Relaxed structures from a DFT study of W at the Σ5 (310)[001] symmetric tilt grain boundary in fcc Cu

They can include metastable forms and reference structures, such as a clean host or a free molecule. Learned potentials proposed many of the starting structures, and made any amorphous part.

A periodic cell (Cu159W), relaxed in r2SCAN with the first 24 atoms held:
160
Lattice="7.1513 5.6536 0 -7.1513 5.6536 0 0 0 23.2678" pbc="T T T"
Cu 0.894 0.896 0
Cu -4.469 4.713 0
Cu -0.894 4.713 0
Cu 2.682 4.714 0
Cu -2.682 6.549 0
Cu 0.894 6.549 0
Cu 4.47 6.549 0
Cu -0.894 10.367 0
Cu -2.681 3.13 1.147
Cu 0.894 3.131 1.147
Cu -2.682 8.784 1.147
Cu 0.894 8.784 1.147
Cu -0.894 1.404 1.563
Cu -4.469 7.059 1.563
Cu -0.894 7.058 1.563
Cu 2.682 7.058 1.563
Cu -0.894 1.404 21.704
Cu -4.469 7.059 21.704
Cu -0.894 7.058 21.704
Cu 2.682 7.058 21.704
Cu -2.681 3.13 22.12
Cu 0.894 3.131 22.12
Cu -2.682 8.784 22.12
Cu 0.894 8.784 22.12
Cu -6.257 5.358 2.097
Cu -2.681 5.359 2.099
Cu 0.894 5.358 2.098
Cu 4.469 5.357 2.098
Cu -4.468 3.697 2.704
Cu -0.893 3.697 2.704
Cu 2.68 3.696 2.707
Cu -0.891 9.351 2.705
Cu 0.895 1.957 3.29
Cu -2.681 7.612 3.293
Cu 0.894 7.61 3.29
Cu 4.47 7.61 3.289
Cu -4.467 5.934 3.828
Cu -0.895 5.934 3.828
Cu 2.683 5.935 3.827
Cu 6.26 5.935 3.826
Cu -2.681 4.242 4.39
Cu 0.892 4.246 4.39
Cu 4.471 4.243 4.383
Cu 0.897 9.898 4.39
Cu -0.893 2.546 4.97
Cu 2.683 2.544 4.973
Cu -0.891 8.199 4.971
Cu 2.684 8.2 4.97
Cu 0.897 0.844 5.537
Cu -2.679 6.498 5.539
Cu 0.893 6.499 5.535
Cu 4.471 6.5 5.537
Cu -4.464 4.811 6.095
Cu -0.895 4.812 6.095
Cu 2.689 4.811 6.083
Cu -0.896 10.464 6.084
Cu -2.679 3.111 6.662
Cu 0.894 3.115 6.654
Cu -2.679 8.761 6.657
Cu 0.897 8.767 6.653
Cu -0.891 1.411 7.234
Cu -4.459 7.068 7.241
Cu -0.896 7.067 7.242
Cu 2.687 7.066 7.234
Cu -6.249 5.377 7.792
Cu -2.679 5.375 7.806
Cu 0.894 5.378 7.792
Cu 4.473 5.37 7.799
Cu -4.46 3.697 8.343
Cu -0.896 3.697 8.343
Cu 2.688 3.704 8.332
Cu -0.89 9.355 8.33
Cu 0.901 1.959 8.908
Cu 0.896 7.613 8.909
Cu 4.474 7.612 8.927
Cu -2.676 7.617 8.952
Cu 2.687 5.949 9.519
Cu 6.261 5.945 9.516
Cu -4.454 5.961 9.549
Cu -0.9 5.962 9.548
Cu 0.897 4.258 10.036
Cu 0.903 9.913 10.037
Cu -2.676 4.254 10.091
Cu 4.474 4.262 10.093
Cu -0.871 2.504 10.481
Cu 2.671 2.551 10.484
Cu -0.873 8.209 10.485
Cu 2.67 8.162 10.483
Cu 0.927 0.953 11.637
Cu -4.498 4.719 11.632
Cu -0.853 4.711 11.63
Cu 2.654 4.785 11.632
W -2.674 6.61 11.636
Cu 0.867 6.606 11.626
Cu 4.473 6.597 11.626
Cu -0.856 10.44 11.632
Cu -0.872 2.503 12.783
Cu 2.67 2.557 12.784
Cu -0.869 8.209 12.784
Cu 2.668 8.159 12.784
Cu -2.677 4.252 13.17
Cu 0.896 4.261 13.229
Cu 4.476 4.262 13.171
Cu 0.904 9.913 13.226
Cu 2.688 5.944 13.749
Cu 6.262 5.945 13.749
Cu -4.452 5.963 13.718
Cu -0.904 5.962 13.712
Cu -2.677 7.622 14.315
Cu 4.474 7.611 14.337
Cu 0.902 1.96 14.357
Cu 0.896 7.612 14.357
Cu -4.459 3.696 14.921
Cu -0.897 3.699 14.921
Cu 2.687 3.704 14.938
Cu -0.891 9.358 14.937
Cu -6.247 5.378 15.473
Cu -2.677 5.376 15.459
Cu 0.892 5.378 15.472
Cu 4.475 5.371 15.466
Cu -0.891 1.413 16.031
Cu -4.46 7.068 16.025
Cu -0.897 7.066 16.023
Cu 2.687 7.065 16.03
Cu -2.678 3.112 16.604
Cu 0.896 3.114 16.613
Cu -2.679 8.761 16.608
Cu 0.898 8.768 16.612
Cu -4.464 4.811 17.171
Cu -0.895 4.811 17.172
Cu 2.688 4.812 17.183
Cu -0.896 10.466 17.182
Cu 0.898 0.845 17.73
Cu -2.68 6.498 17.726
Cu 0.895 6.499 17.73
Cu 4.473 6.501 17.729
Cu -0.893 2.546 18.297
Cu 2.683 2.544 18.294
Cu -0.892 8.198 18.293
Cu 2.684 8.199 18.296
Cu -2.681 4.242 18.876
Cu 0.894 4.246 18.878
Cu 4.471 4.244 18.883
Cu 0.897 9.899 18.875
Cu -4.468 5.934 19.439
Cu -0.895 5.934 19.439
Cu 2.683 5.936 19.44
Cu 6.259 5.935 19.441
Cu 0.895 1.957 19.977
Cu -2.68 7.612 19.973
Cu 0.895 7.61 19.976
Cu 4.471 7.611 19.978
Cu -4.47 3.697 20.564
Cu -0.895 3.697 20.564
Cu 2.681 3.696 20.561
Cu -0.892 9.35 20.562
Cu -6.256 5.358 21.168
Cu -2.681 5.359 21.168
Cu 0.895 5.358 21.169
Cu 4.472 5.358 21.169

A periodic cell (Cu159W), relaxed in r2SCAN with the first 24 atoms held:
160
Lattice="7.1513 5.6536 0 -7.1513 5.6536 0 0 0 23.2678" pbc="T T T"
Cu 0.894 0.896 0
Cu -4.469 4.713 0
Cu -0.894 4.713 0
Cu 2.682 4.714 0
Cu -2.682 6.549 0
Cu 0.894 6.549 0
Cu 4.47 6.549 0
Cu -0.894 10.367 0
Cu -2.681 3.13 1.147
Cu 0.894 3.131 1.147
Cu -2.682 8.784 1.147
Cu 0.894 8.784 1.147
Cu -0.894 1.404 1.563
Cu -4.469 7.059 1.563
Cu -0.894 7.058 1.563
Cu 2.682 7.058 1.563
Cu -0.894 1.404 21.704
Cu -4.469 7.059 21.704
Cu -0.894 7.058 21.704
Cu 2.682 7.058 21.704
Cu -2.681 3.13 22.12
Cu 0.894 3.131 22.12
Cu -2.682 8.784 22.12
Cu 0.894 8.784 22.12
Cu -6.253 5.359 2.095
Cu -2.679 5.357 2.098
Cu 0.891 5.357 2.097
Cu 4.467 5.359 2.095
Cu -4.465 3.697 2.702
Cu -0.894 3.692 2.707
Cu 2.678 3.699 2.701
Cu -0.893 9.358 2.683
Cu 0.893 1.955 3.286
Cu -2.682 7.612 3.286
Cu 0.895 7.613 3.285
Cu 4.472 7.609 3.287
Cu -4.465 5.933 3.824
Cu -0.892 5.932 3.824
Cu 2.679 5.934 3.822
Cu 6.26 5.936 3.823
Cu -2.677 4.24 4.39
Cu 0.892 4.24 4.39
Cu 4.474 4.245 4.372
Cu 0.893 9.898 4.373
Cu -0.891 8.206 4.947
Cu -0.891 2.535 4.974
Cu 2.68 2.544 4.962
Cu 2.687 8.198 4.962
Cu 0.902 0.84 5.533
Cu -2.679 6.5 5.525
Cu 0.895 6.5 5.524
Cu 4.466 6.496 5.533
Cu -4.464 4.806 6.078
Cu -0.892 4.801 6.089
Cu 2.683 4.808 6.075
Cu -0.891 10.463 6.076
Cu -2.688 8.78 6.636
Cu 0.905 8.78 6.637
Cu -2.682 3.098 6.658
Cu 0.9 3.097 6.658
Cu -0.89 1.391 7.236
Cu -4.457 7.066 7.229
Cu -0.889 7.089 7.203
Cu 2.677 7.068 7.231
Cu -6.235 5.376 7.795
Cu -2.67 5.374 7.789
Cu 0.889 5.374 7.786
Cu 4.455 5.379 7.796
Cu -4.45 3.709 8.339
Cu -0.887 3.655 8.339
Cu 2.673 3.711 8.339
Cu -0.891 9.38 8.319
Cu 0.923 1.937 8.938
Cu 4.45 7.592 8.939
Cu -2.682 7.667 8.897
Cu 0.9 7.667 8.901
Cu 6.262 5.95 9.51
Cu -4.416 5.956 9.538
Cu 2.635 5.958 9.535
W -0.89 5.966 9.58
Cu -2.689 4.202 10.093
Cu 0.912 4.2 10.09
Cu 4.459 4.309 10.075
Cu 0.909 9.957 10.075
Cu -0.889 2.488 10.496
Cu 2.736 2.527 10.498
Cu 2.64 8.181 10.498
Cu -0.898 8.293 10.498
Cu 0.944 0.962 11.609
Cu -2.614 6.582 11.619
Cu 0.832 6.592 11.602
Cu 4.43 6.62 11.625
Cu -0.888 4.679 11.708
Cu -4.45 4.769 11.651
Cu 2.667 4.777 11.652
Cu -0.89 10.509 11.653
Cu -0.887 2.461 12.802
Cu 2.695 2.522 12.793
Cu -0.889 8.202 12.789
Cu 2.672 8.17 12.793
Cu -2.687 4.227 13.229
Cu 0.907 4.231 13.232
Cu 4.469 4.263 13.201
Cu 0.902 9.915 13.203
Cu -0.891 5.96 13.746
Cu 6.262 5.931 13.793
Cu -4.456 5.954 13.752
Cu 2.677 5.953 13.757
Cu 0.907 1.948 14.357
Cu -2.675 7.619 14.355
Cu 0.894 7.617 14.357
Cu 4.467 7.602 14.355
Cu -4.469 3.696 14.937
Cu -0.891 3.694 14.922
Cu 2.689 3.696 14.939
Cu -0.891 9.344 14.937
Cu -6.249 5.372 15.481
Cu -2.677 5.376 15.471
Cu 0.894 5.377 15.474
Cu 4.468 5.373 15.481
Cu -0.891 1.414 16.047
Cu -4.464 7.067 16.044
Cu -0.892 7.064 16.036
Cu 2.682 7.068 16.045
Cu -2.677 3.11 16.615
Cu 0.894 3.11 16.616
Cu -2.679 8.766 16.62
Cu 0.896 8.766 16.619
Cu -4.464 4.81 17.183
Cu -0.894 4.806 17.18
Cu 2.68 4.81 17.184
Cu -0.892 10.463 17.183
Cu 0.898 0.843 17.741
Cu -2.678 6.497 17.735
Cu 0.893 6.497 17.736
Cu 4.47 6.497 17.74
Cu -0.893 2.544 18.305
Cu 2.683 2.545 18.305
Cu -0.891 8.195 18.298
Cu 2.683 8.198 18.305
Cu -2.681 4.241 18.882
Cu 0.894 4.241 18.881
Cu 4.471 4.243 18.883
Cu 0.897 9.897 18.883
Cu -4.467 5.934 19.445
Cu -0.893 5.932 19.444
Cu 2.681 5.934 19.445
Cu 6.259 5.933 19.442
Cu 0.894 1.957 19.981
Cu -2.68 7.61 19.98
Cu 0.894 7.611 19.981
Cu 4.469 7.61 19.982
Cu -4.47 3.699 20.568
Cu -0.894 3.697 20.567
Cu 2.682 3.698 20.567
Cu -0.893 9.35 20.561
Cu -6.257 5.358 21.17
Cu -2.68 5.357 21.171
Cu 0.894 5.357 21.17
Cu 4.471 5.358 21.17

A periodic cell (Cu159W), relaxed in r2SCAN with the first 24 atoms held:
160
Lattice="7.1513 5.6536 0 -7.1513 5.6536 0 0 0 23.2678" pbc="T T T"
Cu 0.894 0.896 0
Cu -4.469 4.713 0
Cu -0.894 4.713 0
Cu 2.682 4.714 0
Cu -2.682 6.549 0
Cu 0.894 6.549 0
Cu 4.47 6.549 0
Cu -0.894 10.367 0
Cu -2.681 3.13 1.147
Cu 0.894 3.131 1.147
Cu -2.682 8.784 1.147
Cu 0.894 8.784 1.147
Cu -0.894 1.404 1.563
Cu -4.469 7.059 1.563
Cu -0.894 7.058 1.563
Cu 2.682 7.058 1.563
Cu -0.894 1.404 21.704
Cu -4.469 7.059 21.704
Cu -0.894 7.058 21.704
Cu 2.682 7.058 21.704
Cu -2.681 3.13 22.12
Cu 0.894 3.131 22.12
Cu -2.682 8.784 22.12
Cu 0.894 8.784 22.12
Cu -6.257 5.358 2.096
Cu -2.682 5.356 2.098
Cu 0.894 5.359 2.096
Cu 4.469 5.355 2.086
Cu -4.467 3.697 2.7
Cu -0.894 3.697 2.701
Cu 2.681 3.696 2.701
Cu -0.893 9.35 2.699
Cu 0.894 1.953 3.286
Cu -2.68 7.607 3.285
Cu 0.896 7.608 3.285
Cu 4.471 7.609 3.288
Cu -4.469 5.933 3.824
Cu -0.892 5.933 3.824
Cu 2.692 5.929 3.818
Cu 6.251 5.927 3.82
Cu -2.68 4.239 4.387
Cu 0.895 4.24 4.379
Cu 4.471 4.235 4.376
Cu 0.895 9.894 4.378
Cu -0.892 2.537 4.964
Cu 2.682 2.542 4.961
Cu -0.89 8.196 4.96
Cu 2.687 8.195 4.964
Cu 0.883 0.836 5.523
Cu -2.68 6.493 5.528
Cu 0.911 6.491 5.521
Cu 4.471 6.483 5.532
Cu -4.471 4.803 6.078
Cu -0.885 4.802 6.077
Cu 2.684 4.806 6.087
Cu -0.892 10.46 6.087
Cu -2.679 3.096 6.649
Cu 0.892 3.107 6.644
Cu 0.901 8.764 6.642
Cu -2.68 8.767 6.654
Cu -0.899 1.407 7.236
Cu -4.479 7.062 7.218
Cu -0.876 7.061 7.213
Cu 2.693 7.064 7.237
Cu -6.256 5.378 7.788
Cu -2.675 5.353 7.782
Cu 0.9 5.379 7.788
Cu 4.472 5.372 7.814
Cu -4.468 3.702 8.335
Cu -0.885 3.7 8.334
Cu 2.666 3.709 8.353
Cu -0.87 9.362 8.352
Cu 0.876 1.967 8.908
Cu 0.917 7.624 8.906
Cu 4.473 7.622 8.932
W -2.675 7.612 8.997
Cu -4.525 5.948 9.544
Cu -0.828 5.947 9.546
Cu 2.678 5.964 9.544
Cu 6.265 5.961 9.543
Cu -2.677 4.286 10.057
Cu 0.897 4.262 10.074
Cu 4.472 4.278 10.116
Cu 0.899 9.918 10.077
Cu -0.891 2.539 10.492
Cu 2.592 2.541 10.546
Cu -0.798 8.197 10.548
Cu 2.687 8.196 10.492
Cu -4.462 4.764 11.65
Cu -0.892 4.764 11.65
Cu -2.679 6.633 11.559
Cu 4.471 6.613 11.627
Cu 0.881 0.937 11.69
Cu 2.681 4.773 11.655
Cu 0.916 6.595 11.691
Cu -0.885 10.427 11.656
Cu -0.892 2.525 12.79
Cu 2.715 2.519 12.825
Cu -0.916 8.175 12.826
Cu 2.688 8.181 12.789
Cu -2.677 4.241 13.213
Cu 0.901 4.24 13.205
Cu 4.474 4.262 13.221
Cu 0.896 9.896 13.205
Cu -4.459 5.938 13.763
Cu -0.897 5.94 13.761
Cu 2.684 5.952 13.753
Cu 6.262 5.952 13.756
Cu 0.903 1.952 14.345
Cu 0.895 7.607 14.346
Cu -2.677 7.607 14.392
Cu 4.474 7.61 14.354
Cu -4.467 3.691 14.94
Cu -0.886 3.691 14.939
Cu 2.688 3.701 14.947
Cu -0.892 9.355 14.948
Cu -6.252 5.369 15.476
Cu -2.677 5.366 15.479
Cu 0.898 5.37 15.475
Cu 4.473 5.374 15.483
Cu -0.889 1.408 16.036
Cu -4.471 7.063 16.048
Cu -0.886 7.064 16.046
Cu 2.684 7.062 16.035
Cu -2.677 3.109 16.617
Cu 0.896 3.108 16.616
Cu -2.679 8.767 16.634
Cu 0.898 8.762 16.616
Cu -4.466 4.808 17.185
Cu -0.892 4.808 17.185
Cu 2.683 4.809 17.19
Cu -0.891 10.463 17.191
Cu 0.894 0.84 17.738
Cu -2.679 6.495 17.736
Cu 0.899 6.495 17.737
Cu 4.473 6.497 17.738
Cu -0.892 2.541 18.301
Cu 2.681 2.543 18.308
Cu -0.89 8.197 18.306
Cu 2.685 8.195 18.3
Cu -2.679 4.24 18.885
Cu 0.893 4.241 18.883
Cu 4.472 4.243 18.892
Cu 0.898 9.895 18.882
Cu -4.468 5.933 19.445
Cu -0.894 5.933 19.445
Cu 2.684 5.933 19.448
Cu 6.258 5.933 19.448
Cu 0.894 1.955 19.98
Cu -2.68 7.61 19.98
Cu 0.896 7.609 19.98
Cu 4.471 7.608 19.982
Cu -4.469 3.695 20.566
Cu -0.895 3.695 20.566
Cu 2.679 3.698 20.569
Cu -0.891 9.351 20.568
Cu -6.254 5.357 21.171
Cu -2.682 5.358 21.171
Cu 0.892 5.358 21.17
Cu 4.471 5.356 21.176

A periodic cell (Cu159W), relaxed in r2SCAN with the first 24 atoms held:
160
Lattice="7.1513 5.6536 0 -7.1513 5.6536 0 0 0 23.2678" pbc="T T T"
Cu 0.894 0.896 0
Cu -4.469 4.713 0
Cu -0.894 4.713 0
Cu 2.682 4.714 0
Cu -2.682 6.549 0
Cu 0.894 6.549 0
Cu 4.47 6.549 0
Cu -0.894 10.367 0
Cu -2.681 3.13 1.147
Cu 0.894 3.131 1.147
Cu -2.682 8.784 1.147
Cu 0.894 8.784 1.147
Cu -0.894 1.404 1.563
Cu -4.469 7.059 1.563
Cu -0.894 7.058 1.563
Cu 2.682 7.058 1.563
Cu -0.894 1.404 21.704
Cu -4.469 7.059 21.704
Cu -0.894 7.058 21.704
Cu 2.682 7.058 21.704
Cu -2.681 3.13 22.12
Cu 0.894 3.131 22.12
Cu -2.682 8.784 22.12
Cu 0.894 8.784 22.12
Cu -6.258 5.354 2.097
Cu -2.681 5.354 2.096
Cu 0.895 5.355 2.097
Cu 4.47 5.356 2.101
Cu -4.468 3.692 2.703
Cu -0.893 3.692 2.703
Cu 2.683 3.693 2.702
Cu -0.893 9.346 2.702
Cu 0.895 1.951 3.285
Cu -2.681 7.602 3.287
Cu 0.893 7.606 3.286
Cu 4.471 7.602 3.278
Cu -4.468 5.927 3.821
Cu -0.893 5.927 3.823
Cu 2.681 5.926 3.826
Cu 6.26 5.926 3.824
Cu -2.679 4.234 4.385
Cu 0.895 4.232 4.385
Cu 4.471 4.23 4.386
Cu 0.895 9.887 4.383
Cu -0.899 2.53 4.96
Cu 2.684 2.533 4.966
Cu -0.894 8.187 4.967
Cu 2.692 8.184 4.959
Cu 0.896 0.833 5.527
Cu -2.679 6.484 5.532
Cu 0.894 6.487 5.529
Cu 4.471 6.477 5.525
Cu -4.462 4.797 6.081
Cu -0.893 4.794 6.082
Cu 2.686 4.795 6.085
Cu -0.893 10.449 6.083
Cu -2.68 3.084 6.65
Cu 0.888 3.094 6.638
Cu 0.907 8.749 6.635
Cu -2.681 8.745 6.656
Cu -0.898 1.393 7.226
Cu -4.461 7.048 7.229
Cu -0.894 7.047 7.228
Cu 2.693 7.048 7.225
Cu -2.677 5.349 7.791
Cu -6.249 5.355 7.778
Cu 0.892 5.354 7.78
Cu 4.472 5.352 7.82
Cu -4.454 3.678 8.333
Cu -0.901 3.674 8.332
Cu 2.682 3.677 8.329
Cu -0.885 9.33 8.324
Cu 0.892 1.947 8.885
Cu -2.675 7.582 8.949
Cu 0.906 7.603 8.882
Cu 4.472 7.588 8.94
Cu -4.47 5.931 9.511
Cu -0.882 5.93 9.512
Cu 2.658 5.945 9.528
Cu 6.287 5.944 9.524
Cu 0.876 4.234 10.04
Cu 0.918 9.894 10.038
Cu -2.677 4.234 10.071
W 4.475 4.212 10.19
Cu -0.872 2.507 10.493
Cu 2.615 2.485 10.491
Cu -0.814 8.139 10.489
Cu 2.665 8.166 10.492
Cu -4.469 4.768 11.63
Cu -0.885 4.762 11.63
Cu -2.676 6.635 11.615
Cu 4.465 6.57 11.619
Cu 0.928 0.973 11.702
Cu 2.568 4.807 11.68
Cu 0.87 6.623 11.694
Cu -0.775 10.468 11.679
Cu -0.903 2.533 12.793
Cu 2.7 2.575 12.782
Cu -0.901 8.232 12.78
Cu 2.7 8.191 12.792
Cu 4.474 4.312 13.141
Cu -2.677 4.267 13.191
Cu 0.854 4.259 13.26
Cu 0.943 9.918 13.258
Cu -4.449 5.982 13.728
Cu -0.905 5.984 13.724
Cu 2.667 5.97 13.772
Cu 6.279 5.969 13.775
Cu 0.907 1.973 14.343
Cu 0.891 7.628 14.341
Cu -2.675 7.653 14.347
Cu 4.474 7.626 14.358
Cu -4.447 3.709 14.947
Cu -0.91 3.709 14.947
Cu 2.69 3.719 14.934
Cu -0.895 9.373 14.933
Cu -6.242 5.39 15.484
Cu -2.677 5.398 15.458
Cu 0.886 5.391 15.482
Cu 4.472 5.385 15.47
Cu -0.89 1.425 16.041
Cu -4.461 7.085 16.029
Cu -0.894 7.084 16.029
Cu 2.684 7.078 16.041
Cu -2.679 3.126 16.628
Cu 0.895 3.123 16.613
Cu -2.678 8.783 16.614
Cu 0.9 8.777 16.613
Cu -4.461 4.827 17.182
Cu -0.897 4.827 17.183
Cu 2.681 4.822 17.184
Cu -0.89 10.476 17.183
Cu 0.901 0.857 17.733
Cu -2.679 6.512 17.731
Cu 0.893 6.51 17.734
Cu 4.471 6.508 17.736
Cu -0.891 2.555 18.304
Cu 2.684 2.554 18.299
Cu -0.892 8.208 18.299
Cu 2.683 8.209 18.304
Cu -2.68 4.253 18.888
Cu 0.892 4.251 18.881
Cu 4.471 4.251 18.88
Cu 0.899 9.905 18.88
Cu -4.467 5.941 19.445
Cu -0.894 5.941 19.444
Cu 2.681 5.941 19.441
Cu 6.261 5.941 19.44
Cu 0.897 1.963 19.979
Cu -2.68 7.615 19.979
Cu 0.893 7.615 19.979
Cu 4.472 7.616 19.982
Cu -4.47 3.702 20.571
Cu -0.893 3.701 20.569
Cu 2.682 3.701 20.565
Cu -0.893 9.356 20.565
Cu -6.257 5.361 21.17
Cu -2.679 5.36 21.173
Cu 0.897 5.36 21.17
Cu 4.471 5.36 21.166

A periodic cell (Cu159W), relaxed in r2SCAN with the first 24 atoms held:
160
Lattice="7.1513 5.6536 0 -7.1513 5.6536 0 0 0 23.2678" pbc="T T T"
Cu 0.894 0.896 0
Cu -4.469 4.713 0
Cu -0.894 4.713 0
Cu 2.682 4.714 0
Cu -2.682 6.549 0
Cu 0.894 6.549 0
Cu 4.47 6.549 0
Cu -0.894 10.367 0
Cu -2.681 3.13 1.147
Cu 0.894 3.131 1.147
Cu -2.682 8.784 1.147
Cu 0.894 8.784 1.147
Cu -0.894 1.404 1.563
Cu -4.469 7.059 1.563
Cu -0.894 7.058 1.563
Cu 2.682 7.058 1.563
Cu -0.894 1.404 21.704
Cu -4.469 7.059 21.704
Cu -0.894 7.058 21.704
Cu 2.682 7.058 21.704
Cu -2.681 3.13 22.12
Cu 0.894 3.131 22.12
Cu -2.682 8.784 22.12
Cu 0.894 8.784 22.12
Cu -6.254 5.357 2.095
Cu -2.679 5.355 2.095
Cu 0.891 5.355 2.095
Cu 4.467 5.355 2.095
Cu -4.467 3.693 2.699
Cu -0.892 3.693 2.706
Cu 2.68 3.692 2.701
Cu -0.893 9.346 2.699
Cu 0.889 1.948 3.281
Cu -2.68 7.605 3.287
Cu 0.893 7.605 3.288
Cu 4.475 7.603 3.281
Cu -4.466 5.928 3.82
Cu -0.892 5.926 3.828
Cu 2.678 5.927 3.821
Cu 6.258 5.928 3.809
Cu -2.679 4.233 4.386
Cu 0.896 4.23 4.386
Cu 4.466 4.237 4.374
Cu 0.899 9.891 4.374
Cu -0.893 2.522 4.969
Cu 2.675 2.53 4.955
Cu -0.894 8.188 4.964
Cu 2.694 8.186 4.953
Cu 0.903 0.84 5.529
Cu -2.684 6.48 5.529
Cu 0.9 6.479 5.529
Cu 4.462 6.493 5.529
Cu -4.465 4.8 6.082
Cu -0.891 4.778 6.082
Cu 2.682 4.797 6.083
Cu -0.892 10.477 6.059
Cu -2.692 8.754 6.629
Cu 0.907 8.754 6.627
Cu -2.685 3.1 6.659
Cu 0.9 3.096 6.659
Cu -0.894 1.4 7.245
Cu -0.888 7.02 7.221
Cu -4.456 7.067 7.235
Cu 2.673 7.068 7.235
Cu -6.229 5.39 7.801
Cu -2.693 5.356 7.797
Cu 0.913 5.354 7.797
Cu 4.441 5.393 7.804
Cu -4.477 3.689 8.347
Cu -0.891 3.689 8.335
Cu 2.695 3.686 8.352
W -0.895 9.336 8.374
Cu 0.895 1.963 8.933
Cu -2.699 7.578 8.946
Cu 0.916 7.579 8.943
Cu 4.469 7.622 8.934
Cu -4.488 5.94 9.545
Cu -0.889 5.925 9.51
Cu 2.703 5.942 9.551
Cu 6.252 5.982 9.565
Cu 4.449 4.232 10.129
Cu -2.681 4.26 10.07
Cu 0.9 4.254 10.065
Cu 0.915 9.891 10.12
Cu 2.668 2.517 10.509
Cu -0.892 2.562 10.502
Cu 2.696 8.179 10.506
Cu -0.891 8.092 10.556
Cu -0.887 4.798 11.641
Cu -0.889 10.405 11.644
Cu 0.893 0.951 11.666
Cu -4.437 4.782 11.661
Cu 2.65 4.774 11.664
Cu -2.692 6.615 11.71
Cu 0.913 6.618 11.701
Cu 4.472 6.604 11.663
Cu -0.891 2.537 12.793
Cu 2.67 2.547 12.803
Cu -0.889 8.208 12.836
Cu 2.705 8.205 12.8
Cu -2.661 4.268 13.226
Cu 0.88 4.264 13.232
Cu 4.463 4.27 13.209
Cu 0.91 9.925 13.21
Cu -0.889 5.976 13.745
Cu 6.26 5.958 13.737
Cu -4.466 5.971 13.755
Cu 2.686 5.971 13.753
Cu 0.89 1.97 14.36
Cu -2.687 7.632 14.354
Cu 0.91 7.632 14.353
Cu 4.481 7.626 14.36
Cu -4.459 3.716 14.944
Cu -0.892 3.711 14.945
Cu 2.679 3.715 14.944
Cu -0.89 9.377 14.947
Cu -6.252 5.388 15.476
Cu -2.674 5.393 15.478
Cu 0.894 5.394 15.479
Cu 4.471 5.388 15.477
Cu -0.891 1.42 16.037
Cu -4.469 7.081 16.041
Cu -0.89 7.083 16.036
Cu 2.688 7.081 16.042
Cu -2.677 3.124 16.625
Cu 0.895 3.123 16.624
Cu -2.679 8.776 16.616
Cu 0.898 8.776 16.617
Cu -4.465 4.823 17.186
Cu -0.892 4.822 17.186
Cu 2.682 4.823 17.186
Cu -0.891 10.477 17.186
Cu 0.897 0.854 17.737
Cu -2.679 6.508 17.738
Cu 0.897 6.508 17.737
Cu 4.472 6.506 17.738
Cu -0.892 2.551 18.305
Cu 2.685 2.554 18.305
Cu -0.892 8.207 18.303
Cu 2.684 8.207 18.306
Cu 4.471 4.249 18.882
Cu -2.68 4.251 18.887
Cu 0.895 4.251 18.886
Cu 0.896 9.903 18.883
Cu -4.469 5.94 19.447
Cu -0.892 5.941 19.443
Cu 2.683 5.94 19.446
Cu 6.259 5.94 19.443
Cu 0.896 1.963 19.98
Cu -2.68 7.615 19.981
Cu 0.895 7.615 19.981
Cu 4.47 7.615 19.981
Cu -4.47 3.703 20.571
Cu -0.894 3.701 20.566
Cu 2.683 3.701 20.569
Cu -0.893 9.355 20.568
Cu -6.258 5.36 21.17
Cu -2.679 5.36 21.171
Cu 0.895 5.36 21.171
Cu 4.472 5.359 21.169
